Relaxed structures: amorphous Hf83Lu12La5 oxide

A learned potential made each cell by melting and quenching, and DFT then relaxed it at 0 K.

A cell of the glass, with its volume free (Hf28La2Lu4O65), relaxed in r2SCAN+rVV10:
99
Lattice="10.7987 0 0 0 10.7987 0 0 0 10.7987" pbc="T T T"
Hf 4.268 2.512 0.118
O 9.539 6.041 0.147
Hf 0.579 5.269 0.213
O 6.563 6.694 0.552
O 4.093 8.953 0.727
O 1.266 9.522 0.787
O 6.537 9.853 0.833
Hf 7.553 0.831 0.925
O 3.518 0.83 1.049
Hf 5.081 5.661 1.089
O 8.159 2.872 1.23
O 1.765 6.566 1.33
O 9.472 0.461 1.492
Hf 10.241 2.457 1.46
O 1.067 1.229 1.724
O 3.602 3.327 2.036
O 0.548 4.16 2.026
O 9.744 8.5 2.035
Hf 4.879 10.319 1.968
O 6.02 4.364 2.32
Hf 0.216 10.121 2.48
O 6.279 1.009 2.595
O 8.944 5.274 2.841
O 4.212 6.249 2.834
Hf 2.541 1.862 3.069
Hf 7.767 3.717 3.158
Hf 2.139 6.795 3.259
O 1.687 8.744 3.293
O 9.498 2.695 3.408
Hf 9.024 7.199 3.387
O 7.059 7.319 3.369
O 4.685 8.981 3.503
O 3.956 0.462 3.577
Hf 4.519 4.258 3.816
O 0.231 6.394 3.885
Hf 10.661 4.34 4.046
O 1.632 0.235 4.197
O 1.052 2.653 4.218
O 9.983 10.615 4.179
O 2.534 5.008 4.316
O 6.412 3.08 4.53
Hf 5.452 7.342 4.461
Hf 5.624 1.061 4.744
O 3.784 2.622 4.746
Hf 3.011 9.622 4.713
O 3.246 7.433 5.005
O 7.15 10.712 4.995
O 5.448 5.412 5.165
O 8.658 4.581 5.28
O 8.879 7.901 5.32
Hf 0.324 1.197 5.486
Hf 8.813 9.911 5.638
O 0.407 4.595 6.011
O 4.439 10.507 6.059
Hf 2.144 5.848 6.152
O 5.861 8.175 6.259
Hf 6.766 4.024 6.521
O 9.429 1.318 6.579
O 5.691 2.032 6.572
O 0.611 7.011 6.576
O 2.337 9.241 6.59
Hf 9.656 5.848 6.789
O 10.676 10.013 6.779
O 1.559 1.838 6.869
Lu 3.604 2.493 6.995
O 2.607 4.366 7.42
O 7.606 5.815 7.372
Hf 4.196 8.767 7.465
O 8.025 9.898 7.533
O 5.081 4.312 7.629
O 3.116 6.915 7.677
Hf 7.402 7.838 7.764
Hf 0.833 8.53 7.877
O 9.458 7.542 8.041
O 7.59 3.119 8.079
Hf 9.748 0.347 8.415
La 6.465 0.843 8.359
Lu 0.832 3.373 8.419
O 10.028 4.774 8.381
O 5.526 7.215 8.597
Hf 3.897 5.388 8.819
O 5.2 9.738 8.885
O 2.532 9.233 9.103
O 3.398 1.894 9.228
O 0.416 1.414 9.253
O 10.642 9.637 9.35
O 0.853 7.174 9.731
O 7.645 8.392 9.686
O 8.346 0.772 9.795
La 8.157 4.411 9.87
O 2.152 4.554 9.878
Lu 1.934 0.295 10.205
O 5.013 4.337 10.358
Hf 5.74 8.301 10.371
O 10.405 3.486 10.535
O 3.951 6.721 10.491
Lu 9.593 8.097 10.497
O 5.993 1.699 10.608
Hf 2.359 8.037 10.796

A cell of the glass, with its volume free (Hf28La2Lu4O65), relaxed in r2SCAN+rVV10:
99
Lattice="10.7819 0 0 0 10.7819 0 0 0 10.7819" pbc="T T T"
Hf 0.187 5.616 0.102
O 2.34 5.245 0.219
Hf 7.532 7.738 0.25
O 8.249 1.255 0.437
Hf 1.203 1.51 0.416
O 10.023 3.809 0.359
O 0.698 7.533 0.486
Hf 4.981 9.541 0.607
O 1.164 10.275 0.795
O 2.995 1.914 1.097
O 3.421 8.17 1.081
Hf 3.696 3.977 1.161
O 5.814 7.692 1.28
Hf 10.334 9.143 1.268
O 7.057 9.854 1.334
Hf 6.675 1.112 1.864
O 5.176 5.135 1.945
O 0.186 1.991 1.998
O 8.769 7.837 1.98
O 0.098 5.402 2.164
O 4.5 10.567 2.309
O 5.298 2.566 2.404
Hf 9.793 3.612 2.41
O 7.949 2.663 2.515
O 9.524 10.436 2.532
Lu 2.292 9.148 2.597
O 2.678 3.62 2.836
Hf 4.953 6.939 3.005
O 0.383 8.262 3.035
O 8.452 5.145 3.058
Hf 6.633 4.119 3.176
Hf 3.368 1.682 3.257
O 2 0.223 3.38
Hf 8.034 9.384 3.427
Hf 9.908 6.681 3.473
O 6.212 8.428 3.721
O 6.794 0.265 3.756
O 3.188 6.188 3.967
O 3.741 8.542 4.035
O 6.052 5.787 4.249
O 10.527 3.415 4.254
La 0.021 0.873 4.371
Lu 1.925 4.408 4.698
O 8.648 7.737 4.675
Hf 5.146 9.882 4.715
O 4.412 0.954 4.944
O 2.156 2.168 4.942
O 7.195 3.567 5.101
O 4.291 3.707 5.051
O 0.05 5.884 5.109
O 8.908 10.216 5.153
Hf 3.205 7.325 5.68
Lu 9.279 4.031 5.957
Hf 5.61 4.82 6.02
O 6.501 9.689 6.194
La 7.467 1.119 6.259
O 9.827 1.964 6.336
Hf 3.632 2.263 6.436
O 4.876 6.619 6.491
O 1.618 8.317 6.454
Hf 8.234 8.622 6.464
O 2.239 5.779 6.573
O 4.036 9.152 6.556
O 1.863 3.433 7.115
Hf 0.429 6.662 7.055
O 0.6 10.779 7.246
O 5.43 1.763 7.32
O 9.439 5.723 7.269
O 9.975 8.258 7.442
O 6.914 4.312 7.536
O 7.293 7.198 7.486
O 4.348 4.014 7.594
Hf 2.535 9.828 7.717
O 2.747 1.021 7.819
Hf 0.594 2.049 7.862
O 8.382 10.199 7.991
O 9.842 3.447 8.302
Lu 5.312 7.751 8.315
Hf 10.292 9.829 8.64
O 7.486 1.679 8.736
Hf 7.98 5.642 8.717
Hf 5.836 3.062 8.833
Hf 2.711 4.564 8.78
O 1.013 5.963 8.957
O 3.635 6.48 8.994
O 1.274 8.884 9.06
O 3.767 9.168 9.434
O 10.473 1.027 9.562
O 1.533 2.914 9.627
O 6.516 6.523 9.772
O 6.398 9.04 9.797
Hf 8.929 2.684 9.886
Hf 7.476 10.75 9.875
O 4.286 3.625 10.02
O 7.393 3.958 9.971
Hf 2.469 7.606 10.165
O 9.101 6.382 10.303
O 9.098 9.295 10.383
O 5.704 0.695 10.722

A cell of the glass, with its volume free (Hf29La2Lu4O67), relaxed in r2SCAN+rVV10:
102
Lattice="10.9446 0 0 0 10.9446 0 0 0 10.9446" pbc="T T T"
O 0.613 9.183 0.066
Hf 2.125 4.266 0.201
Hf 7.226 7.067 0.186
Hf 9.635 9.843 0.32
Hf 5.197 4.083 0.431
Hf 9.826 4.383 0.375
O 3.622 2.612 0.523
O 1.913 6.406 0.457
O 5.896 8.707 0.677
O 9.966 6.393 0.827
O 2.808 0.117 0.917
O 8.178 0.104 1.095
O 10.721 0.531 1.35
O 6.083 2.511 1.509
O 0.563 4.033 1.546
Hf 4.611 1.122 1.687
O 8.797 3.01 1.675
O 3.567 4.849 1.716
Hf 1.268 10.126 1.752
O 6.36 5.056 1.998
O 7.602 7.575 2.127
O 10.104 8.978 2.144
Hf 2.35 6.606 2.358
O 4.356 7.258 2.388
Hf 9.168 1.153 2.508
O 5.718 10.612 2.579
Hf 9.628 7.109 2.726
Hf 5.839 8.613 2.699
O 2.03 8.541 2.762
Hf 7.36 3.677 3.123
O 0.53 6.353 3.22
O 8.933 5.185 3.381
Hf 4.908 5.56 3.384
O 1.565 10.898 3.621
O 4.217 1.266 3.694
O 7.441 1.661 3.782
Lu 0.169 4.276 3.756
O 1.702 2.749 3.957
O 5.283 3.705 3.984
O 9.738 10.927 4.072
O 9.976 2.454 4.219
O 3.005 5.502 4.186
O 4.281 9.02 4.318
O 6.916 9.361 4.372
Hf 5.944 0.346 4.605
O 6.058 6.734 4.576
O 9.229 7.663 4.674
Hf 2.201 9.249 4.736
Hf 3.535 2.855 4.8
Hf 0.614 1.181 4.917
O 7.656 3.909 5.166
Hf 8.798 9.559 5.191
Lu 8.077 6.052 5.623
Hf 8.454 2.13 5.817
O 1.807 7.606 5.785
O 7.688 0.321 5.883
Hf 5.497 8.327 5.859
O 0.59 10.251 5.877
O 2.398 1.506 6.019
O 5.061 1.813 6.009
O 0.743 4.552 5.987
Hf 2.297 5.702 6.21
O 5.37 10.295 6.372
O 3.646 4.161 6.466
O 2.968 9.727 6.518
O 10.276 1.54 6.723
O 7.326 8.015 6.701
Hf 3.8 0.497 7.109
O 4.311 7.294 7.074
O 9.36 9.419 7.082
O 9.091 5.289 7.382
O 7.536 2.666 7.586
Lu 5.299 3.288 7.62
Hf 10.925 10.538 7.834
O 6.166 5.282 7.897
Hf 2.608 8.369 7.942
La 0.361 3.282 8.171
O 2.227 6.311 8.179
Hf 7.949 8.988 8.449
O 1.446 0.735 8.526
O 0.728 8.732 8.46
O 4.07 1.87 8.589
Hf 7.906 4.431 8.67
O 3.547 10.279 8.884
O 6.676 10.399 8.901
Hf 4.627 6.252 8.966
O 6.382 7.829 9.233
O 9.423 10.672 9.356
O 3.735 7.956 9.639
O 9.294 3.16 9.681
O 6.252 3.36 9.774
O 3.743 4.613 9.767
O 0.347 4.917 9.944
Hf 5.152 9.476 9.942
Hf 2.859 1.139 10.013
La 7.405 1.387 10.134
O 1.531 2.659 10.069
Lu 0.405 7.131 10.12
O 8.779 8.24 10.208
O 8.131 5.359 10.453
O 5.559 6.014 10.749
O 5.139 0.396 10.79

A cell of the glass, with its volume free (Hf29LaLu5O67), relaxed in r2SCAN+rVV10:
102
Lattice="10.8255 0 0 0 10.8255 0 0 0 10.8255" pbc="T T T"
Hf 1.172 2.941 0.046
O 2.222 1.099 0.109
O 9.514 9.807 0.082
Hf 3.624 5.228 0.172
Hf 0.726 10.541 0.232
O 8.59 3.098 0.268
Hf 9.35 5.102 0.314
Hf 4.272 0.867 0.394
O 6.39 1.047 0.525
Hf 6.535 3.275 0.458
Hf 0.986 7.274 0.474
O 7.621 7.837 0.518
O 5.038 7.292 1.112
O 4.297 9.898 1.274
O 2.564 3.977 1.422
O 2.679 6.648 1.419
O 5.243 4.815 1.492
O 1.585 8.964 1.626
Lu 9.456 1.764 1.675
O 0.085 3.371 1.695
O 10.663 6.009 1.693
Hf 8.422 9.282 1.7
O 0.211 0.345 2.053
O 4.337 1.601 2.279
O 8.199 5.346 2.299
Hf 3.645 8.386 2.397
O 6.674 2.746 2.508
Hf 6.239 6.459 2.566
O 8.29 0.254 2.696
Lu 6.001 0.351 2.682
O 9.844 8.422 2.699
O 6.676 9.032 2.712
Hf 4.285 3.495 2.916
Hf 1.306 4.185 3.18
O 2.414 2.521 3.438
Hf 9.607 6.548 3.456
Lu 0.65 9.811 3.566
O 9.255 2.571 3.679
Hf 7.662 3.934 3.822
O 4.918 7.354 3.792
O 5.854 4.872 3.914
O 4.452 9.872 3.926
O 3.091 4.938 4
O 0.614 5.885 4.013
O 7.573 7.088 4.152
O 2.271 8.387 4.334
O 6.692 0.227 4.829
Hf 8.614 1.033 4.781
Hf 6.308 8.774 4.753
O 4.476 2.867 4.853
O 1.794 0.309 4.985
O 0.709 3.322 5.036
O 8.991 5.095 4.984
O 9.924 10.372 4.965
O 10.118 7.576 5.209
O 7.357 2.714 5.336
Hf 2.466 2.231 5.376
Hf 1.26 6.907 5.608
Hf 3.244 9.869 5.601
Lu 4.471 5.053 5.776
Hf 5.78 1.755 6.071
O 7.857 8.687 6.116
O 3.923 0.949 6.35
O 5.117 9.093 6.342
Hf 10.033 3.665 6.4
Hf 8.221 6.591 6.385
O 6.315 5.98 6.535
O 9.3 1.731 6.597
Hf 9.88 9.173 6.609
O 0.308 5.5 6.751
O 1.063 8.579 6.827
O 2.875 3.685 6.965
O 2.765 6.486 7.011
O 5.528 3.578 7.125
O 8.545 4.662 7.522
O 6.505 0.684 7.594
O 3.14 9.749 7.638
O 9.52 7.511 7.723
O 0.384 3.136 7.891
Hf 1.528 4.763 8.177
Hf 5.217 9.98 8.202
O 9.34 10.055 8.307
Hf 6.743 4.858 8.398
Hf 2.451 8.091 8.438
O 7.328 6.897 8.642
Lu 4.275 2.722 8.66
La 8.529 1.398 8.876
O 4.348 0.663 9.211
O 6.645 2.966 9.233
O 4.328 8.284 9.252
Hf 8.739 8.357 9.402
O 6.743 9.249 9.361
O 4.973 5.563 9.466
O 2.63 3.812 9.65
O 2.076 6.365 9.715
O 1.22 8.88 9.879
O 0.126 4.488 10.042
Hf 5.959 7.422 10.096
O 9.941 6.97 10.337
O 10.579 1.446 10.45
O 7.349 5.186 10.508
O 4.563 2.962 10.794

A cell of the glass, with its volume free (Hf29La2Lu4O67), relaxed in r2SCAN+rVV10:
102
Lattice="10.917 0 0 0 10.917 0 0 0 10.917" pbc="T T T"
O 8.694 0.88 0.219
Hf 9.512 7.39 0.546
O 10.206 9.526 0.64
O 1.995 3.676 0.73
Hf 10.893 4.447 0.701
Hf 4.423 4.084 0.788
O 5.234 9.718 1.024
Hf 7.3 10.478 1.039
O 6.149 1.258 1.102
O 0.98 6.476 1.077
O 7.833 8.527 1.408
Hf 4.328 0.527 1.497
O 10.248 2.618 1.453
Hf 10.44 0.521 1.601
La 7.827 2.894 1.741
O 9.407 5.359 1.712
O 2.997 7.834 1.942
O 3.904 2.462 1.958
O 6.01 4.357 1.992
O 5.713 7.323 2.182
O 1.442 1.332 2.476
O 8.598 0.562 2.601
O 3.484 4.948 2.556
Hf 2.173 3.18 2.781
O 9.681 7.633 2.776
O 0.71 4.613 2.908
Hf 2.022 6.383 2.919
O 3.591 10.659 3.179
Hf 5.724 5.728 3.334
Lu 4.484 8.688 3.288
O 6.455 9.915 3.259
O 0.064 10.319 3.273
O 7.661 5.955 3.505
Hf 7.654 8.094 3.474
Hf 9.754 5.674 3.738
O 6.764 2.102 4.035
Hf 1.818 0.095 4.139
O 0.625 6.756 4.334
Hf 7.582 0.301 4.405
O 3.515 6.683 4.39
Hf 10.588 8.665 4.425
O 8.705 9.496 4.51
O 2.718 3.491 4.743
O 1.805 9.116 4.729
O 9.212 3.957 4.801
O 5.987 7.695 4.786
O 5.583 4.685 5.117
O 9.116 7.066 5.229
O 0.739 1.488 5.331
O 3.141 0.773 5.621
Hf 3.749 5.041 5.58
O 8.526 1.371 5.897
Hf 10.088 2.59 5.941
Lu 6.993 3.196 5.883
O 6.557 10.506 6.256
O 10.65 8.878 6.443
Hf 2.264 2.444 6.547
Hf 4.744 0.214 6.663
O 5.308 2.13 6.8
La 1.943 7.935 6.804
O 0.7 3.669 6.85
Lu 5.733 7.814 6.948
O 3.999 6.471 7.01
Hf 9.411 7.51 7.233
O 3.362 4.046 7.301
O 0.232 6.378 7.299
O 4.121 9.268 7.262
O 7.676 8.527 7.573
O 9.384 3.057 7.779
O 6.37 4.069 7.915
O 8.721 5.647 7.948
O 1.614 9.751 8.247
O 2.327 1.507 8.299
Hf 10.565 4.812 8.35
Hf 7.643 10.468 8.274
O 9.55 0.04 8.562
O 4.911 0.408 8.679
Hf 4.02 5.417 8.799
O 7.4 1.529 8.87
Hf 5.618 2.445 8.858
O 5.847 6.47 8.89
O 2.29 6.288 9.141
O 9.902 8.153 9.337
Hf 3.296 10.042 9.295
Hf 7.428 5.085 9.427
Hf 9.449 1.962 9.595
Hf 0.04 9.799 9.635
O 0.324 3.308 9.69
O 3.79 3.342 9.768
O 4.1 8.358 9.866
O 7.082 9.729 10.013
Hf 1.993 2.186 10.131
O 10.376 5.757 10.155
O 8.708 3.697 10.353
O 6.099 3.773 10.442
O 0.348 0.863 10.477
O 1.792 9.184 10.61
O 7.799 6.601 10.693
O 3.164 0.614 10.786
O 4.166 5.931 10.915
Hf 2.514 7.365 10.893
Lu 5.975 7.811 10.914

A cell of the glass, with its volume free (Hf29La2Lu4O67), relaxed in r2SCAN+rVV10:
102
Lattice="10.9073 0 0 0 10.9073 0 0 0 10.9073" pbc="T T T"
O 5.654 0.54 0.298
O 7.595 2.82 0.449
O 0.225 5.411 0.377
O 4.773 3.739 0.451
Hf 6.687 4.691 0.569
O 8.389 10.535 0.795
Hf 1.257 0.898 0.943
O 3.285 1.544 0.922
O 4.809 9.13 0.876
O 0.097 2.553 1.2
O 5.657 6.372 1.18
O 0.568 7.826 1.433
Hf 7.228 1.127 1.519
O 2.591 4.72 1.652
Hf 9.897 9.234 1.73
O 2.367 10.287 1.822
O 3.016 7.321 1.905
O 8.837 7.567 2
Hf 4.374 0 2.094
O 10.724 0.176 2.083
Hf 1.112 5.952 2.138
Hf 3.609 3.142 2.198
O 5.581 2.125 2.406
O 7.358 4.78 2.46
Hf 5.213 7.796 2.46
O 6.311 10.422 2.698
Hf 1.998 8.725 3.042
O 8.331 1.128 3.191
O 1.982 2.228 3.151
O 10.421 5.461 3.309
Lu 10.264 2.189 3.354
O 4.056 9.241 3.417
Hf 8.356 6.201 3.457
O 10.891 9.026 3.591
O 6.907 7.834 3.708
O 3.966 0.853 3.978
O 4.649 6.568 3.987
Lu 6.518 3.258 4.091
O 4.218 3.763 4.053
O 1.779 6.719 4.097
O 8.662 3.533 4.431
Hf 7.403 10.487 4.384
O 1.707 4.185 4.738
O 2.029 9.908 4.835
O 7.025 5.601 4.995
O 10.548 1.093 5.138
Hf 2.873 2.339 5.072
Hf 3.37 5.461 5.071
O 6.734 1.163 5.325
Hf 0.334 5.643 5.283
Hf 4.012 10.136 5.333
O 8.922 9.542 5.375
Hf 0.121 10.062 5.391
O 9.316 6.45 5.494
Hf 5.885 7.424 5.539
O 5.979 9.563 5.466
O 3.93 8.23 5.994
Hf 8.349 4.434 6.225
O 6.241 3.467 6.257
O 10.405 4.21 6.415
O 3.824 0.862 6.535
O 3.645 3.774 6.502
O 4.723 6.064 6.59
O 1.87 5.854 6.677
O 0.235 8.362 6.653
O 1.668 2.237 6.754
Hf 9.128 8.063 6.837
O 7.134 7.721 7.171
O 0.603 0.047 7.337
Hf 6.675 1.652 7.264
Lu 10.423 1.974 7.289
O 8.383 2.581 7.29
Lu 2.998 7.467 7.749
Hf 2.006 4.013 7.829
Hf 5.295 4.552 7.792
O 7.294 5.199 7.78
O 2.458 9.51 8.044
Hf 2.493 0.685 8.102
O 9.444 9.616 8.117
O 6.818 0.099 8.626
O 9.331 6.972 8.626
O 5.684 2.731 8.704
O 0.339 3.466 8.749
O 3.372 5.195 8.743
Hf 0.549 9.426 8.77
O 2.894 2.493 9.095
Hf 7.28 6.792 9.097
O 4.14 0.204 9.235
O 4.566 7.935 9.203
O 9.52 1.227 9.34
O 1.097 7.48 9.343
Hf 8.512 10.471 9.648
O 5.812 5.474 9.674
O 7.199 8.685 9.895
Hf 5.369 9.606 9.913
O 1.264 0.129 9.961
Hf 4.535 2.001 10.173
La 9.781 3.417 10.44
Hf 10.358 6.999 10.422
O 10.137 9.078 10.531
O 8.316 5.684 10.602
La 3.705 6.184 10.813
